Relaxed structures: Cmcm TaB(010) on P63/mcm Ti5Si3(10-11)

6 cells of TaB(010) on 1 of Ti5Si3(10-11), with [20-1] along [1-210]; the film is strained by +3.6% and −4.6% in the plane and +0.4% along its normal. The learned potential PET-MAD placed the film on the substrate, for up to three pairs of terminations. DFT then relaxed up to 6 Å on each side of the interface, with the rest of the substrate held and the rest of the film rigid, and the same atoms of each slab alone.

The interface (36 B, 18 Si, 36 Ta and 30 Ti atoms), relaxed in r2SCAN+rVV10:
120
Lattice="7.44 0 0 3.72 8.2195 0 0 0 38.4" pbc="T T F"
Ti 3.822 6.325 7.253
Si 5.296 4.081 7.406
Si 6.769 0.535 7.588
Ti 1.873 0.364 7.792
Ti 7.56 3.048 7.758
Si 8.889 5.218 8.012
Ti 4.697 1.747 8.611
Ti 6.547 5.961 8.697
Si 2.264 2.45 9.157
Ti 3.659 4.687 9.208
Ti 9.287 7.189 9.523
Si 4.495 7.132 9.619
Ti 7.446 1.443 9.914
Si 5.996 3.623 9.884
Ti 2.792 0.172 10.569
Ti 8.374 4.308 10.552
Si 5.184 0.898 11.134
Ti 3.745 3.089 11.204
Si 2.925 5.567 11.549
Ti 5.594 5.53 11.576
Ti 3.713 8.043 11.915
Si 1.47 2.001 11.973
Ti 6.51 2.698 12.547
Ti 8.37 6.808 12.547
Ti 3.705 1.516 13.246
Si 5.986 7.531 13.152
Si 4.537 3.993 13.494
Ti 1.857 3.956 13.571
Ti 3.695 6.457 13.877
Si 5.973 0.422 13.96
Ti 0.918 1.162 14.556
Ti 6.498 5.216 14.603
Si 8.896 5.879 15.209
Ti 7.483 8.066 15.226
Ti 5.573 2.412 15.47
Si 2.945 2.275 15.714
Ti 3.787 4.807 15.796
Si 5.197 7.125 15.922
Ti 8.338 3.539 16.538
Ti 10.251 7.812 16.493
Si 5.928 4.247 17.238
Ti 7.348 6.465 17.382
Si 4.477 0.859 17.452
Si 9.653 5.462 17.574
Ti 1.928 0.716 17.892
Ti 3.613 3.33 18.102
Ti 6.602 1.977 18.233
Ti 4.576 6.229 18.288
Ta 8.668 2.808 19.944
Ta 5.633 4.173 19.946
Ta 7.398 0.027 20.025
Ta 4.32 1.372 19.991
Ta 9.848 5.564 20.029
Ta 6.763 6.929 20.037
B 6.493 2.102 20.733
B 3.403 3.475 20.725
B 2.126 0.748 20.765
B 4.618 6.206 20.77
B 7.728 4.854 20.857
B 8.946 7.58 20.88
B 2.76 2.112 21.733
B 4.01 4.836 21.74
B 5.869 0.735 21.8
B 7.116 3.47 21.772
B 8.329 6.219 21.834
B 5.234 7.593 21.772
Ta 8.033 1.429 22.538
Ta 4.942 2.788 22.516
Ta 3.686 0.059 22.572
Ta 9.281 4.154 22.554
Ta 6.166 5.529 22.554
Ta 10.513 6.893 22.565
Ta 5.862 0.741 24.382
Ta 2.765 2.108 24.376
Ta 7.101 3.476 24.38
Ta 4 4.843 24.378
Ta 8.34 6.216 24.391
Ta 5.242 7.588 24.377
B 3.692 0.052 25.13
B 8.032 1.422 25.13
B 4.932 2.792 25.13
B 9.272 4.162 25.13
B 6.172 5.532 25.13
B 10.512 6.902 25.13
B 7.412 0.052 26.147
B 4.312 1.422 26.147
B 8.652 2.792 26.147
B 5.552 4.162 26.147
B 9.892 5.532 26.147
B 6.792 6.902 26.147
Ta 2.142 0.737 26.885
Ta 6.482 2.106 26.885
Ta 3.382 3.476 26.885
Ta 7.722 4.846 26.885
Ta 4.622 6.216 26.885
Ta 8.962 7.586 26.885
Ta 7.413 0.052 28.71
Ta 4.313 1.421 28.71
Ta 8.653 2.791 28.71
Ta 5.553 4.161 28.71
Ta 9.893 5.531 28.71
Ta 6.793 6.901 28.71
B 2.142 0.736 29.478
B 6.482 2.106 29.478
B 3.382 3.476 29.478
B 7.722 4.846 29.478
B 4.622 6.215 29.478
B 8.962 7.585 29.478
B 5.861 0.737 30.444
B 2.761 2.107 30.444
B 7.101 3.477 30.444
B 4.001 4.847 30.444
B 8.341 6.217 30.444
B 5.241 7.587 30.444
Ta 3.693 0.051 31.214
Ta 8.033 1.421 31.214
Ta 4.933 2.791 31.214
Ta 9.273 4.161 31.214
Ta 6.173 5.531 31.214
Ta 10.513 6.901 31.214

The strained slab of Cmcm TaB(010) alone (36 B and 36 Ta atoms), relaxed in r2SCAN+rVV10:
72
Lattice="7.44 0 0 3.72 8.2195 0 0 0 25.6" pbc="T T F"
Ta 7.414 0.074 7.213
Ta 4.314 1.443 7.214
Ta 8.654 2.814 7.213
Ta 5.555 4.184 7.213
Ta 9.894 5.553 7.213
Ta 6.794 6.923 7.213
B 2.144 0.759 7.952
B 6.484 2.129 7.953
B 3.384 3.498 7.952
B 7.724 4.868 7.953
B 4.624 6.238 7.952
B 8.964 7.608 7.953
B 5.864 0.759 8.924
B 2.764 2.129 8.924
B 7.104 3.498 8.924
B 4.004 4.869 8.924
B 8.344 6.238 8.924
B 5.244 7.608 8.924
Ta 3.694 0.074 9.699
Ta 8.034 1.444 9.699
Ta 4.934 2.814 9.698
Ta 9.274 4.183 9.699
Ta 6.174 5.553 9.699
Ta 10.514 6.923 9.699
Ta 5.864 0.759 11.556
Ta 2.764 2.129 11.556
Ta 7.104 3.498 11.556
Ta 4.004 4.868 11.556
Ta 8.344 6.238 11.556
Ta 5.244 7.608 11.556
B 3.694 0.074 12.295
B 8.034 1.444 12.295
B 4.934 2.814 12.295
B 9.274 4.184 12.295
B 6.174 5.553 12.295
B 10.514 6.923 12.295
B 7.414 0.074 13.312
B 4.314 1.444 13.312
B 8.654 2.814 13.312
B 5.554 4.183 13.312
B 9.894 5.553 13.312
B 6.794 6.923 13.312
Ta 2.144 0.758 14.05
Ta 6.485 2.128 14.05
Ta 3.385 3.498 14.05
Ta 7.724 4.868 14.05
Ta 4.625 6.238 14.05
Ta 8.964 7.607 14.05
Ta 7.416 0.073 15.875
Ta 4.316 1.443 15.875
Ta 8.656 2.813 15.875
Ta 5.556 4.183 15.875
Ta 9.896 5.553 15.875
Ta 6.796 6.923 15.875
B 2.144 0.757 16.643
B 6.484 2.127 16.643
B 3.384 3.497 16.643
B 7.724 4.867 16.643
B 4.624 6.237 16.643
B 8.964 7.607 16.643
B 5.864 0.758 17.61
B 2.764 2.128 17.61
B 7.103 3.498 17.61
B 4.003 4.868 17.61
B 8.343 6.238 17.61
B 5.244 7.608 17.61
Ta 3.695 0.073 18.379
Ta 8.035 1.443 18.379
Ta 4.935 2.813 18.379
Ta 9.275 4.183 18.379
Ta 6.175 5.553 18.379
Ta 10.515 6.923 18.379

The interface (36 B, 18 Si, 36 Ta and 30 Ti atoms), relaxed in r2SCAN+rVV10:
120
Lattice="7.44 0 0 3.72 8.2195 0 0 0 38.4" pbc="T T F"
Ti 2.867 3.226 7.295
Ti 8.175 7.548 7.463
Si 5.199 4.103 7.703
Ti 3.834 6.309 7.679
Si 6.68 0.494 8.003
Ti 1.885 0.514 8.234
Ti 7.504 3.029 8.251
Si 8.935 5.2 8.366
Ti 4.647 1.757 9.043
Ti 6.514 5.914 9.107
Si 2.248 2.502 9.681
Ti 3.691 4.692 9.726
Ti 9.297 7.146 10.04
Si 4.511 7.136 10.056
Ti 7.437 1.421 10.368
Si 5.991 3.591 10.415
Ti 2.803 0.171 11.031
Ti 8.361 4.318 11.043
Si 5.186 0.901 11.609
Ti 3.737 3.086 11.722
Ti 5.587 5.538 12.041
Si 2.917 5.552 12.045
Ti 3.72 8.021 12.362
Si 1.459 1.98 12.46
Ti 6.51 2.698 13.029
Ti 8.37 6.808 13.029
Ti 3.716 1.423 13.717
Si 5.983 7.486 13.731
Ti 1.859 3.985 14.014
Si 4.544 3.879 14.122
Ti 3.705 6.358 14.284
Si 5.952 0.332 14.507
Ti 0.857 1.26 14.962
Ti 6.519 5.172 15.185
Si 8.933 5.997 15.531
Si 2.917 2.45 15.952
Ti 7.49 8.175 16.004
Si 5.16 7.224 16.074
Ti 5.69 2.257 16.156
Ti 3.927 4.865 16.442
Ti 10.326 7.585 16.989
Ti 8.576 3.908 17.105
Si 6.105 4.157 17.827
Ti 1.124 1.244 17.977
Ti 3.787 2.754 18.297
Ti 5.838 6.739 18.321
Si 4.803 0.204 18.422
Si 2.694 5.383 18.598
Ta 6.099 2.06 19.866
Ta 3.563 7.529 19.949
Ta 2.923 0.638 20.049
Ta 1.701 3.375 20.008
Ta 4.829 4.754 20.033
Ta 7.925 6.08 19.968
B 0.774 1.339 20.738
B 3.889 2.704 20.785
B 7.003 4.073 20.847
B 2.669 5.449 20.827
B 5.743 6.802 20.77
B 8.847 8.191 20.804
B 4.526 1.341 21.755
B 7.604 2.697 21.758
B 3.268 4.07 21.79
B 6.373 5.442 21.782
B 9.463 6.818 21.758
B 5.112 8.186 21.766
Ta 6.675 0.654 22.523
Ta 2.339 2.021 22.541
Ta 5.445 3.382 22.537
Ta 4.196 6.138 22.539
Ta 7.299 7.495 22.534
Ta 8.543 4.765 22.555
Ta 4.511 1.334 24.356
Ta 7.611 2.702 24.361
Ta 3.275 4.076 24.355
Ta 6.371 5.444 24.358
Ta 9.469 6.818 24.357
Ta 5.132 8.186 24.35
B 6.681 0.65 25.115
B 2.341 2.02 25.115
B 5.441 3.389 25.115
B 8.541 4.76 25.115
B 4.201 6.129 25.115
B 7.301 7.499 25.115
B 2.961 0.65 26.132
B 6.061 2.02 26.132
B 1.721 3.39 26.132
B 4.821 4.76 26.132
B 7.921 6.13 26.132
B 3.581 7.5 26.132
Ta 0.792 1.336 26.869
Ta 3.892 2.705 26.869
Ta 6.992 4.075 26.869
Ta 2.652 5.445 26.869
Ta 5.752 6.815 26.869
Ta 8.851 8.185 26.869
Ta 2.963 0.651 28.695
Ta 6.063 2.021 28.695
Ta 1.723 3.39 28.695
Ta 4.823 4.76 28.695
Ta 7.923 6.13 28.695
Ta 3.583 7.5 28.695
B 0.791 1.336 29.463
B 3.891 2.706 29.463
B 6.991 4.076 29.463
B 2.651 5.446 29.463
B 5.751 6.816 29.463
B 8.851 8.186 29.463
B 4.511 1.335 30.429
B 7.611 2.705 30.429
B 3.271 4.075 30.429
B 6.37 5.445 30.429
B 9.47 6.815 30.429
B 5.13 8.185 30.429
Ta 6.682 0.651 31.199
Ta 2.342 2.021 31.199
Ta 5.442 3.39 31.199
Ta 8.542 4.76 31.199
Ta 4.202 6.13 31.199
Ta 7.302 7.5 31.199

The interface (36 B, 18 Si, 36 Ta and 30 Ti atoms), relaxed in r2SCAN+rVV10:
120
Lattice="7.44 0 0 3.72 8.2195 0 0 0 38.4" pbc="T T F"
Ti 2.866 3.259 7.196
Si 5.217 4.114 7.603
Ti 3.793 6.278 7.579
Si 6.757 0.484 7.978
Ti 1.908 0.522 8.108
Ti 7.508 2.988 8.131
Si 8.925 5.137 8.306
Ti 4.654 1.768 8.944
Ti 6.512 5.917 9.029
Si 2.257 2.509 9.567
Ti 3.71 4.706 9.631
Ti 9.277 7.146 9.876
Si 4.494 7.165 9.922
Ti 7.446 1.442 10.285
Si 5.993 3.596 10.307
Ti 2.786 0.176 10.924
Ti 8.36 4.325 10.937
Si 5.179 0.892 11.492
Ti 3.739 3.089 11.612
Ti 5.585 5.545 11.926
Si 2.915 5.565 11.93
Ti 3.715 8.032 12.264
Si 1.464 1.993 12.357
Ti 6.51 2.698 12.918
Ti 8.37 6.808 12.919
Ti 3.725 1.442 13.597
Si 5.971 7.503 13.571
Ti 1.891 3.974 13.881
Si 4.532 3.874 14.043
Ti 3.707 6.364 14.207
Si 5.971 0.35 14.402
Ti 0.886 1.214 14.861
Ti 6.55 5.178 14.894
Si 8.954 5.912 15.44
Si 2.918 2.449 15.848
Ti 7.483 8.196 15.765
Ti 5.631 2.275 16.094
Si 5.165 7.157 16.075
Ti 3.921 4.829 16.433
Ti 8.381 3.678 16.914
Ti 10.208 7.643 16.918
Ti 7.314 6.14 17.373
Ti 1.264 1.039 17.71
Si 5.975 3.98 18.158
Ti 3.462 2.708 18.325
Si 4.452 0.216 18.353
Si 9.781 5.319 18.519
Ti 4.965 6.58 18.485
Ta 5.595 1.895 20.015
Ta 8.662 3.271 20.029
Ta 2.47 0.497 20.107
Ta 7.402 5.957 20.062
Ta 10.479 7.434 20.059
Ta 4.315 4.62 20.174
B 7.735 1.223 20.87
B 3.386 2.573 20.862
B 6.5 3.947 20.937
B 9.586 5.325 20.921
B 5.232 6.687 20.894
B 8.347 8.057 20.925
B 4.024 1.218 21.847
B 7.122 2.581 21.852
B 2.752 3.943 21.869
B 5.863 5.315 21.894
B 8.962 6.694 21.869
B 4.615 8.066 21.86
Ta 6.181 0.536 22.637
Ta 1.836 1.899 22.625
Ta 4.941 3.252 22.64
Ta 8.033 4.638 22.648
Ta 3.684 6.018 22.645
Ta 6.797 7.374 22.634
Ta 4.004 1.21 24.457
Ta 7.111 2.582 24.467
Ta 2.766 3.951 24.456
Ta 5.869 5.319 24.46
Ta 8.963 6.692 24.465
Ta 4.628 8.063 24.457
B 6.177 0.526 25.216
B 1.837 1.896 25.216
B 4.937 3.266 25.216
B 8.037 4.636 25.216
B 3.697 6.006 25.216
B 6.797 7.376 25.216
B 2.457 0.527 26.234
B 5.557 1.897 26.234
B 8.657 3.266 26.234
B 4.317 4.636 26.234
B 7.417 6.006 26.234
B 10.517 7.376 26.234
Ta 7.727 1.212 26.971
Ta 3.387 2.582 26.971
Ta 6.487 3.952 26.971
Ta 9.587 5.322 26.971
Ta 5.247 6.692 26.971
Ta 8.347 8.062 26.971
Ta 2.458 0.527 28.796
Ta 5.558 1.897 28.796
Ta 8.658 3.267 28.796
Ta 4.318 4.637 28.796
Ta 7.418 6.007 28.796
Ta 10.518 7.377 28.796
B 7.726 1.213 29.565
B 3.386 2.583 29.565
B 6.486 3.953 29.565
B 9.586 5.323 29.565
B 5.246 6.693 29.565
B 8.346 8.063 29.565
B 4.006 1.212 30.531
B 7.106 2.582 30.531
B 2.766 3.952 30.531
B 5.866 5.322 30.531
B 8.966 6.692 30.531
B 4.626 8.062 30.531
Ta 6.178 0.527 31.3
Ta 1.838 1.897 31.3
Ta 4.938 3.267 31.3
Ta 8.038 4.637 31.3
Ta 3.698 6.007 31.3
Ta 6.798 7.377 31.3
